Relaxed structures: amorphous Al0.5In0.5O0.91N0.39 on GaN

The learned potential PET-MAD made the insulator by melting and quenching. DFT then relaxed each cell, the stacks only partly.

A periodic stack with two interfaces, and hydrogen caps where the channel is cut (Al28Ga120H18In28N144O57), relaxed in r2SCAN:
395
Lattice="9.5674 5.5237 0 -9.5674 5.5237 0 0 0 47.2865" pbc="T T T"
Ga 3.131 5.53 0.03
Ga -1.621 8.266 0.032
Ga 1.572 2.803 0.147
Ga -6.363 5.549 0.128
Ga -0.034 5.529 0.086
Ga 1.589 8.297 0.06
N -0.019 1.834 0.63
N -3.209 1.856 0.634
N -7.984 4.619 0.647
N -4.771 4.611 0.642
N -1.641 4.604 0.597
N 4.767 4.65 0.628
N 7.953 4.615 0.576
N -3.226 7.385 0.646
N 3.187 7.38 0.629
N 3.185 1.887 0.695
N 1.555 4.631 0.724
N -0.016 7.38 0.676
Ga -0.009 1.835 2.588
Ga 3.195 1.85 2.626
Ga -7.98 4.607 2.598
Ga -4.773 4.598 2.584
Ga -1.609 4.601 2.574
Ga 1.592 4.612 2.642
Ga 4.784 4.609 2.586
Ga 7.97 4.608 2.562
Ga -3.197 7.363 2.587
Ga -0.001 7.37 2.615
Ga 3.196 7.37 2.582
Ga 6.371 7.368 2.578
N 0 0 3.237
N -4.784 2.762 3.237
N -1.595 2.762 3.237
N 1.595 2.762 3.237
N 4.784 2.762 3.237
N -6.378 5.524 3.237
N -3.189 5.524 3.237
N 0 5.524 3.237
N 3.189 5.524 3.237
N 6.378 5.524 3.237
N -1.595 8.286 3.237
N 1.595 8.286 3.237
Ga 0 0 5.194
Ga -4.784 2.762 5.194
Ga -1.595 2.762 5.194
Ga 1.595 2.762 5.194
Ga 4.784 2.762 5.194
Ga -6.378 5.524 5.194
Ga -3.189 5.524 5.194
Ga 0 5.524 5.194
Ga 3.189 5.524 5.194
Ga 6.378 5.524 5.194
Ga -1.595 8.286 5.194
Ga 1.595 8.286 5.194
N -3.189 1.841 5.835
N 0 1.841 5.835
N 3.189 1.841 5.835
N -7.973 4.603 5.835
N -4.784 4.603 5.835
N -1.595 4.603 5.835
N 1.595 4.603 5.835
N 4.784 4.603 5.835
N 7.973 4.603 5.835
N -3.189 7.365 5.835
N 0 7.365 5.835
N 3.189 7.365 5.835
Ga -3.189 1.841 7.792
Ga 0 1.841 7.792
Ga 3.189 1.841 7.792
Ga -7.973 4.603 7.792
Ga -4.784 4.603 7.792
Ga -1.595 4.603 7.792
Ga 1.595 4.603 7.792
Ga 4.784 4.603 7.792
Ga 7.973 4.603 7.792
Ga -3.189 7.365 7.792
Ga 0 7.365 7.792
Ga 3.189 7.365 7.792
N 0 0 8.432
N -4.784 2.762 8.432
N -1.595 2.762 8.432
N 1.595 2.762 8.432
N 4.784 2.762 8.432
N -6.378 5.524 8.432
N -3.189 5.524 8.432
N 0 5.524 8.432
N 3.189 5.524 8.432
N 6.378 5.524 8.432
N -1.595 8.286 8.432
N 1.595 8.286 8.432
Ga 0 0 10.389
Ga -4.784 2.762 10.389
Ga -1.595 2.762 10.389
Ga 1.595 2.762 10.389
Ga 4.784 2.762 10.389
Ga -6.378 5.524 10.389
Ga -3.189 5.524 10.389
Ga 0 5.524 10.389
Ga 3.189 5.524 10.389
Ga 6.378 5.524 10.389
Ga -1.595 8.286 10.389
Ga 1.595 8.286 10.389
N -3.189 1.841 11.029
N 0 1.841 11.029
N 3.189 1.841 11.029
N -7.973 4.603 11.029
N -4.784 4.603 11.029
N -1.595 4.603 11.029
N 1.595 4.603 11.029
N 4.784 4.603 11.029
N 7.973 4.603 11.029
N -3.189 7.365 11.029
N 0 7.365 11.029
N 3.189 7.365 11.029
H -3.189 1.841 12.049
H 0 1.841 12.049
H 3.189 1.841 12.049
H -7.973 4.603 12.049
H -1.595 4.603 12.049
H 4.784 4.603 12.049
H -3.189 7.365 12.049
H 0 7.365 12.049
H 3.189 7.365 12.049
H -3.189 1.841 16.009
H 0 1.841 16.009
H 3.189 1.841 16.009
H -7.973 4.603 16.009
H -1.595 4.603 16.009
H 4.784 4.603 16.009
H -3.189 7.365 16.009
H 0 7.365 16.009
H 3.189 7.365 16.009
N -3.189 1.841 17.029
N 0 1.841 17.029
N 3.189 1.841 17.029
N -7.973 4.603 17.029
N -4.784 4.603 17.029
N -1.595 4.603 17.029
N 1.595 4.603 17.029
N 4.784 4.603 17.029
N 7.973 4.603 17.029
N -3.189 7.365 17.029
N 0 7.365 17.029
N 3.189 7.365 17.029
Ga 0 0 17.669
Ga -4.784 2.762 17.669
Ga -1.595 2.762 17.669
Ga 1.595 2.762 17.669
Ga 4.784 2.762 17.669
Ga -6.378 5.524 17.669
Ga -3.189 5.524 17.669
Ga 0 5.524 17.669
Ga 3.189 5.524 17.669
Ga 6.378 5.524 17.669
Ga -1.595 8.286 17.669
Ga 1.595 8.286 17.669
N 0 0 19.626
N -4.784 2.762 19.626
N -1.595 2.762 19.626
N 1.595 2.762 19.626
N 4.784 2.762 19.626
N -6.378 5.524 19.626
N -3.189 5.524 19.626
N 0 5.524 19.626
N 3.189 5.524 19.626
N 6.378 5.524 19.626
N -1.595 8.286 19.626
N 1.595 8.286 19.626
Ga -3.189 1.841 20.266
Ga 0 1.841 20.266
Ga 3.189 1.841 20.266
Ga -7.973 4.603 20.266
Ga -4.784 4.603 20.266
Ga -1.595 4.603 20.266
Ga 1.595 4.603 20.266
Ga 4.784 4.603 20.266
Ga 7.973 4.603 20.266
Ga -3.189 7.365 20.266
Ga 0 7.365 20.266
Ga 3.189 7.365 20.266
N -3.189 1.841 22.223
N 0 1.841 22.223
N 3.189 1.841 22.223
N -7.973 4.603 22.223
N -4.784 4.603 22.223
N -1.595 4.603 22.223
N 1.595 4.603 22.223
N 4.784 4.603 22.223
N 7.973 4.603 22.223
N -3.189 7.365 22.223
N 0 7.365 22.223
N 3.189 7.365 22.223
Ga 0 0 22.863
Ga -4.784 2.762 22.863
Ga -1.595 2.762 22.863
Ga 1.595 2.762 22.863
Ga 4.784 2.762 22.863
Ga -6.378 5.524 22.863
Ga -3.189 5.524 22.863
Ga 0 5.524 22.863
Ga 3.189 5.524 22.863
Ga 6.378 5.524 22.863
Ga -1.595 8.286 22.863
Ga 1.595 8.286 22.863
N 0 0 24.82
N -4.784 2.762 24.82
N -1.595 2.762 24.82
N 1.595 2.762 24.82
N 4.784 2.762 24.82
N -6.378 5.524 24.82
N -3.189 5.524 24.82
N 0 5.524 24.82
N 3.189 5.524 24.82
N 6.378 5.524 24.82
N -1.595 8.286 24.82
N 1.595 8.286 24.82
Ga -1.593 4.591 25.437
Ga -3.183 1.842 25.479
Ga 0.01 1.831 25.498
Ga -7.975 4.605 25.479
Ga -4.794 4.607 25.468
Ga 1.612 4.59 25.457
Ga 4.788 4.614 25.457
Ga -6.381 7.361 25.461
Ga -3.181 7.371 25.455
Ga 0 7.374 25.454
Ga 3.183 7.364 25.483
Ga -1.595 10.123 25.498
N -3.163 1.848 27.433
N -4.796 4.607 27.417
N -1.555 4.562 27.37
N 1.658 4.57 27.406
N 4.802 4.64 27.392
N -6.356 7.353 27.383
N -3.16 7.37 27.388
N 0.012 7.354 27.393
N 1.596 10.108 27.417
N 0.043 1.79 27.451
N 3.181 7.356 27.454
N -1.605 10.09 27.462
Ga 0.057 5.488 27.898
Ga -4.774 2.763 28.031
Ga 4.798 2.788 27.963
Ga -3.16 5.509 27.975
Ga -1.534 2.73 28.056
Ga 1.652 2.738 28.132
Ga -6.403 5.533 28.095
Ga 3.225 5.508 28.075
Ga 6.384 5.521 28.11
Ga -1.583 8.253 28.109
Ga 1.575 8.289 28.077
Ga -0.009 10.975 28.161
O 4.847 2.883 29.769
O 0.111 5.46 29.775
N -2.965 5.551 29.84
O -1.435 2.696 29.943
O -4.819 2.805 29.893
O 6.348 5.636 29.935
N 1.736 2.644 30.027
O 3.273 5.502 29.987
N -6.527 5.651 30.024
O -1.297 7.955 29.973
O 1.468 8.297 29.962
N 0.062 10.766 30.06
Al -1.362 6.23 30.46
Al 1.415 0.897 30.619
In -4.641 6.5 30.682
In -3.086 3.725 30.983
In -6.423 3.827 31.043
In 1.658 6.361 31.035
Al -0.1 8.967 31.102
In 0.173 3.504 31.159
In 3.484 3.563 31.247
In 7.986 6.159 31.203
In 4.871 6.526 31.192
O -1.34 4.989 31.835
O 0.536 1.425 32.17
N -3.026 1.96 32.212
O -4.709 4.648 32.152
O 3.116 7.57 32.156
O -1.416 9.748 32.166
O 1.773 4.378 32.334
N 0.173 7.313 32.283
N -4.776 7.708 32.439
O 1.443 9.629 32.527
O 4.571 4.976 32.607
In -3.017 8.773 33.086
Al -0.841 6.055 33.188
Al 1.742 7.967 33.347
In -4.708 6.09 33.755
In -8.726 5.656 33.876
O -2.286 6.735 33.906
In -3.592 2.678 34.095
Al 1.659 4.582 34.131
O -0.193 4.735 34.164
O 1.958 6.342 34.182
Al 4.695 5.279 34.345
N 6.31 4.497 34.812
O -6.763 6.01 34.75
O 4.502 6.931 34.933
O -1.72 2.16 35.037
O 1.28 2.989 35.096
N -4.056 4.48 35.067
O 2.285 8.65 35.083
Al -0.47 3.341 35.259
O 3.296 4.529 35.321
In 7.987 5.64 35.529
Al 2.699 7.008 35.67
O -4.402 7.211 35.675
In -2.606 5.796 35.895
In 3.145 2.204 36.058
In -6.009 4.492 36.078
O 1.018 6.578 36.546
O -1.007 4.368 36.599
In -3.382 8.921 36.672
O -1.781 7.495 36.766
Al 3.26 4.787 37.2
O 3.499 6.532 37.322
Al 0.379 5.089 37.354
Al -0.188 7.509 37.459
N 7.416 5.007 37.593
O 0.214 1.111 37.831
N 4.35 3.513 37.752
O 1.704 4.069 37.761
O -6.573 6.417 37.752
N -5.099 4.106 37.926
Al -0.437 10.648 38.31
In 4.906 7.724 38.422
O 0.228 8.937 38.367
O -0.284 6.115 38.585
In 1.579 2.081 38.914
Al -5.538 5.575 38.982
Al 6.87 5.138 39.396
Al 4.372 3.083 39.527
O -4.584 6.93 39.729
N 6.07 6.819 39.902
O -2.183 4.468 40.049
Al -0.975 5.661 40.115
Al -0.215 8.734 40.149
N -0.925 10.48 40.137
N 5.741 4.001 40.386
N -6.524 5.104 40.441
N 2.658 2.963 40.554
N -1.179 7.33 40.849
O 1.307 8.143 40.971
O -0.064 2.221 41.054
In -2.352 2.798 41.114
O 0.445 5.237 41.148
In -3.116 7.729 41.441
Al -0.304 0.469 41.516
Al 1.083 3.598 41.531
In 5.122 5.717 41.492
Al 2.216 9.528 41.571
In -6.061 6.725 41.738
Al 0.389 6.951 42.032
O -8.629 5.016 42.288
O 8.199 6.217 42.924
N -4.211 6.564 42.934
N -3.252 2.809 42.964
O 3.098 9.161 43.104
N 4.232 5.577 43.243
O 0.811 3.686 43.297
O -0.328 8.135 43.277
O 2.305 1.435 43.475
O 1.33 6.357 43.507
O -3.156 9.036 43.526
In -4.216 4.512 43.809
In -1.32 9.889 44.071
In 0.039 1.924 44.245
In 3.314 7.239 44.22
Al 5.103 4.493 44.424
In -7.751 4.758 44.365
Al -3.468 7.415 44.509
Al -3.167 1.911 44.594
Al 1.428 4.802 44.579
Al 0.097 7.281 44.764
Al 3.103 1.967 44.94
N -4.693 2.774 45.3
N 4.673 2.879 45.347
N -9.505 5.501 45.272
O 6.245 5.651 45.322
O -1.671 2.491 45.419
O -3.305 5.817 45.369
O 2.903 5.418 45.484
O 0.097 5.621 45.523
O -1.563 7.996 45.464
O 1.479 8.257 45.468
O 1.679 2.959 45.562
O -6.356 5.816 45.589
Ga -4.798 2.793 47.179
Ga -9.566 5.523 47.181
Ga -3.223 5.56 47.2
Ga -1.617 2.751 47.269
Ga 4.764 2.814 47.276
Ga 6.355 5.565 47.264

A periodic stack with two interfaces, and hydrogen caps where the channel is cut (Al28Ga120H18In28N144O57), relaxed in r2SCAN:
395
Lattice="9.5674 5.5237 0 -9.5674 5.5237 0 0 0 47.4978" pbc="T T T"
Ga 0.003 5.493 0.043
Ga -1.595 8.301 0.048
Ga 4.77 8.292 0.023
Ga -1.602 2.753 0.09
Ga 4.792 2.795 0.107
Ga 6.381 5.537 0.105
N -0.009 1.803 0.601
N 3.17 1.888 0.616
N -7.929 4.638 0.598
N -4.762 4.649 0.579
N 1.596 4.57 0.615
N -3.167 7.342 0.647
N -0.009 7.36 0.63
N 3.162 7.386 0.647
N -3.199 1.847 0.685
N -1.59 4.592 0.663
N 4.795 4.625 0.709
N 7.973 4.61 0.679
Ga 0.005 1.833 2.575
Ga 3.179 1.843 2.577
Ga -7.961 4.607 2.559
Ga -4.782 4.616 2.552
Ga -1.599 4.608 2.606
Ga 1.6 4.594 2.573
Ga 4.78 4.61 2.626
Ga 7.976 4.606 2.616
Ga -3.183 7.354 2.596
Ga 0.004 7.367 2.589
Ga 3.182 7.369 2.579
Ga 6.372 7.367 2.623
N 0 0 3.237
N -4.784 2.762 3.237
N -1.595 2.762 3.237
N 1.595 2.762 3.237
N 4.784 2.762 3.237
N -6.378 5.524 3.237
N -3.189 5.524 3.237
N 0 5.524 3.237
N 3.189 5.524 3.237
N 6.378 5.524 3.237
N -1.595 8.286 3.237
N 1.595 8.286 3.237
Ga 0 0 5.194
Ga -4.784 2.762 5.194
Ga -1.595 2.762 5.194
Ga 1.595 2.762 5.194
Ga 4.784 2.762 5.194
Ga -6.378 5.524 5.194
Ga -3.189 5.524 5.194
Ga 0 5.524 5.194
Ga 3.189 5.524 5.194
Ga 6.378 5.524 5.194
Ga -1.595 8.286 5.194
Ga 1.595 8.286 5.194
N -3.189 1.841 5.835
N 0 1.841 5.835
N 3.189 1.841 5.835
N -7.973 4.603 5.835
N -4.784 4.603 5.835
N -1.595 4.603 5.835
N 1.595 4.603 5.835
N 4.784 4.603 5.835
N 7.973 4.603 5.835
N -3.189 7.365 5.835
N 0 7.365 5.835
N 3.189 7.365 5.835
Ga -3.189 1.841 7.792
Ga 0 1.841 7.792
Ga 3.189 1.841 7.792
Ga -7.973 4.603 7.792
Ga -4.784 4.603 7.792
Ga -1.595 4.603 7.792
Ga 1.595 4.603 7.792
Ga 4.784 4.603 7.792
Ga 7.973 4.603 7.792
Ga -3.189 7.365 7.792
Ga 0 7.365 7.792
Ga 3.189 7.365 7.792
N 0 0 8.432
N -4.784 2.762 8.432
N -1.595 2.762 8.432
N 1.595 2.762 8.432
N 4.784 2.762 8.432
N -6.378 5.524 8.432
N -3.189 5.524 8.432
N 0 5.524 8.432
N 3.189 5.524 8.432
N 6.378 5.524 8.432
N -1.595 8.286 8.432
N 1.595 8.286 8.432
Ga 0 0 10.389
Ga -4.784 2.762 10.389
Ga -1.595 2.762 10.389
Ga 1.595 2.762 10.389
Ga 4.784 2.762 10.389
Ga -6.378 5.524 10.389
Ga -3.189 5.524 10.389
Ga 0 5.524 10.389
Ga 3.189 5.524 10.389
Ga 6.378 5.524 10.389
Ga -1.595 8.286 10.389
Ga 1.595 8.286 10.389
N -3.189 1.841 11.029
N 0 1.841 11.029
N 3.189 1.841 11.029
N -7.973 4.603 11.029
N -4.784 4.603 11.029
N -1.595 4.603 11.029
N 1.595 4.603 11.029
N 4.784 4.603 11.029
N 7.973 4.603 11.029
N -3.189 7.365 11.029
N 0 7.365 11.029
N 3.189 7.365 11.029
H -3.189 1.841 12.049
H 0 1.841 12.049
H 3.189 1.841 12.049
H -7.973 4.603 12.049
H -1.595 4.603 12.049
H 4.784 4.603 12.049
H -3.189 7.365 12.049
H 0 7.365 12.049
H 3.189 7.365 12.049
H -3.189 1.841 16.009
H 0 1.841 16.009
H 3.189 1.841 16.009
H -7.973 4.603 16.009
H -1.595 4.603 16.009
H 4.784 4.603 16.009
H -3.189 7.365 16.009
H 0 7.365 16.009
H 3.189 7.365 16.009
N -3.189 1.841 17.029
N 0 1.841 17.029
N 3.189 1.841 17.029
N -7.973 4.603 17.029
N -4.784 4.603 17.029
N -1.595 4.603 17.029
N 1.595 4.603 17.029
N 4.784 4.603 17.029
N 7.973 4.603 17.029
N -3.189 7.365 17.029
N 0 7.365 17.029
N 3.189 7.365 17.029
Ga 0 0 17.669
Ga -4.784 2.762 17.669
Ga -1.595 2.762 17.669
Ga 1.595 2.762 17.669
Ga 4.784 2.762 17.669
Ga -6.378 5.524 17.669
Ga -3.189 5.524 17.669
Ga 0 5.524 17.669
Ga 3.189 5.524 17.669
Ga 6.378 5.524 17.669
Ga -1.595 8.286 17.669
Ga 1.595 8.286 17.669
N 0 0 19.626
N -4.784 2.762 19.626
N -1.595 2.762 19.626
N 1.595 2.762 19.626
N 4.784 2.762 19.626
N -6.378 5.524 19.626
N -3.189 5.524 19.626
N 0 5.524 19.626
N 3.189 5.524 19.626
N 6.378 5.524 19.626
N -1.595 8.286 19.626
N 1.595 8.286 19.626
Ga -3.189 1.841 20.266
Ga 0 1.841 20.266
Ga 3.189 1.841 20.266
Ga -7.973 4.603 20.266
Ga -4.784 4.603 20.266
Ga -1.595 4.603 20.266
Ga 1.595 4.603 20.266
Ga 4.784 4.603 20.266
Ga 7.973 4.603 20.266
Ga -3.189 7.365 20.266
Ga 0 7.365 20.266
Ga 3.189 7.365 20.266
N -3.189 1.841 22.223
N 0 1.841 22.223
N 3.189 1.841 22.223
N -7.973 4.603 22.223
N -4.784 4.603 22.223
N -1.595 4.603 22.223
N 1.595 4.603 22.223
N 4.784 4.603 22.223
N 7.973 4.603 22.223
N -3.189 7.365 22.223
N 0 7.365 22.223
N 3.189 7.365 22.223
Ga 0 0 22.863
Ga -4.784 2.762 22.863
Ga -1.595 2.762 22.863
Ga 1.595 2.762 22.863
Ga 4.784 2.762 22.863
Ga -6.378 5.524 22.863
Ga -3.189 5.524 22.863
Ga 0 5.524 22.863
Ga 3.189 5.524 22.863
Ga 6.378 5.524 22.863
Ga -1.595 8.286 22.863
Ga 1.595 8.286 22.863
N 0 0 24.82
N -4.784 2.762 24.82
N -1.595 2.762 24.82
N 1.595 2.762 24.82
N 4.784 2.762 24.82
N -6.378 5.524 24.82
N -3.189 5.524 24.82
N 0 5.524 24.82
N 3.189 5.524 24.82
N 6.378 5.524 24.82
N -1.595 8.286 24.82
N 1.595 8.286 24.82
Ga -3.19 1.852 25.442
Ga 4.778 4.596 25.421
Ga -0.018 7.368 25.448
Ga 3.195 7.365 25.445
Ga 0.008 1.838 25.512
Ga -7.971 4.628 25.478
Ga -4.794 4.612 25.489
Ga -1.597 4.605 25.457
Ga 1.595 4.588 25.466
Ga -6.391 7.355 25.487
Ga -3.175 7.365 25.483
Ga -1.573 10.115 25.494
N -3.199 1.859 27.38
N -7.975 4.65 27.404
N -4.796 4.611 27.436
N -1.59 4.609 27.404
N 1.605 4.571 27.416
N 4.768 4.576 27.354
N -6.397 7.344 27.431
N -0.05 7.369 27.375
N 3.189 7.352 27.411
N 0.01 1.847 27.502
N -3.163 7.358 27.459
N -1.567 10.109 27.463
Ga 6.373 5.53 27.897
Ga 1.559 8.301 27.887
Ga -1.609 2.774 28.028
Ga 0.006 5.539 27.984
Ga 3.194 5.512 27.967
Ga -4.798 8.239 27.96
Ga -3.189 5.509 28.054
Ga 4.762 8.289 28.051
Ga 1.633 2.739 28.203
Ga -9.555 5.524 28.187
Ga -6.376 5.527 28.232
Ga -1.581 8.275 28.224
O 6.139 5.363 29.699
O 1.418 8.466 29.672
O 4.75 2.761 29.845
O 0.342 5.641 29.789
O -4.617 2.816 29.891
O -1.762 2.887 29.893
O 3.291 5.268 29.905
O -3.132 5.376 29.93
N -6.521 5.474 30.097
N 0.02 0.012 30.189
N 1.664 2.923 30.167
N -1.584 8.23 30.215
Al 4.807 4.454 30.372
Al 1.671 4.724 30.505
Al -3.208 3.707 30.56
Al 1.617 10 30.567
In -0.104 2.049 30.945
In 7.745 4.768 30.93
In -3.238 7.228 31.054
In 0.29 7.387 31.122
In -6.441 7.146 31.378
In 3.92 8.203 31.755
O 5.576 4.145 31.918
O 1.383 5.491 32.055
N 1.886 8.886 32.085
O 7.022 6.317 32.283
N -3.581 3.518 32.36
N -4.578 6.869 32.639
N -0.566 2.781 32.924
Al 5.657 5.489 33.036
O -0.743 7.034 32.974
O -7.794 6.477 33.094
N 4.107 6.527 33.136
Al -2.367 2.332 33.173
O 3.095 3.805 33.25
Al 2.59 5.46 33.369
In -0.433 4.86 33.512
In -7.453 4.532 33.791
In -3.872 5.161 33.763
Al 0.323 1.468 33.992
In 4.787 2.931 34.088
O 8.963 5.515 34.274
Al 0.138 7.528 34.425
O 6.13 4.647 34.533
O 1.246 6.02 34.528
N -5.54 4.221 34.782
In 4.657 7.648 34.919
N -2.757 1.821 34.993
N -2.061 4.93 34.956
O 1.111 8.827 35.134
Al 7.511 5.569 35.296
O 0.424 2.119 35.61
O -3.678 7.234 35.685
O -0.801 7.393 35.91
O 3.617 3.144 35.961
In -1.474 3.16 36.236
Al -2.2 6.347 36.196
O 3.366 6.73 36.241
In 1.742 3.209 36.742
In 1.26 6.26 36.746
In -5.952 4.564 36.777
Al -4.738 7.887 36.931
O 8.117 5.138 36.983
In 0.211 9.407 36.97
N 0.154 4.515 37.096
O -5.532 6.484 37.68
O -2.462 5.814 37.91
Al 3.954 6.677 37.895
N -7.751 4.911 37.998
O 0.635 7.696 38.164
N 4.119 8.559 38.255
O -4.05 8.656 38.272
N -1.695 2.587 38.407
O 2.654 5.595 38.413
O 5.428 6.011 38.546
Al -7.022 6.472 38.835
O 2.138 2.7 38.888
In -0.874 4.535 39.034
In 8.211 6.063 39.005
In -3.608 2.797 39.228
Al 2.806 9.393 39.309
Al 5.518 4.437 39.412
In -3.902 6.357 39.401
Al 2.28 4.4 39.657
Al 0.81 7.119 39.799
N -5.991 5.483 40.038
O 7.061 4.749 40.279
N 0.726 5.264 40.343
O 2.237 8.063 40.335
O 0.17 0.379 40.436
O -2.762 4.616 40.408
O 3.912 4.417 40.498
O -3.699 7.86 40.773
O -0.485 7.439 40.986
O 5.399 7.539 41.067
In -1.923 8.727 41.761
In 3.436 7.322 41.93
Al -0.131 0.231 42.14
In 4.597 3.355 42.149
In -6.036 5.545 42.057
Al 0.121 6.147 42.1
Al -2.754 4.667 42.177
Al 6.333 7.176 42.507
O -4.059 5.679 42.7
O 1.833 6.201 42.699
O -1.591 1.108 42.756
O 3.173 9.197 42.848
O -1.176 5.113 42.871
O -0.402 9.735 42.975
O -3.043 3.262 43.243
O -6.117 7.431 43.17
O 1.043 0.971 43.271
O 4.958 6.392 43.298
N -3.332 8.75 43.381
O -0.414 7.242 43.779
Al 2.276 1.471 44.46
In -4.315 6.737 44.518
Al -1.251 5.883 44.566
Al -0.179 8.969 44.624
In -0.565 1.469 44.661
In 1.682 6.364 44.796
In -6.389 3.79 44.905
Al -3.15 3.595 44.987
Al 6.391 3.819 45.067
Al 4.814 6.404 45.057
N -2.86 5.411 45.431
N -6.203 5.831 45.433
N 1.401 8.378 45.526
O 1.298 2.43 45.552
N -4.65 2.705 45.598
N 3.358 5.525 45.615
O -0.142 10.738 45.606
O -1.759 2.751 45.703
O 0.012 5.396 45.684
O 6.27 5.499 45.676
O -1.671 8.572 45.675
O -4.487 8.41 45.801
Ga 1.56 2.75 47.398
Ga -3.127 5.531 47.402
Ga -6.343 5.615 47.378
Ga 1.573 8.307 47.443
Ga 3.203 5.511 47.462
Ga 0.005 10.985 47.459
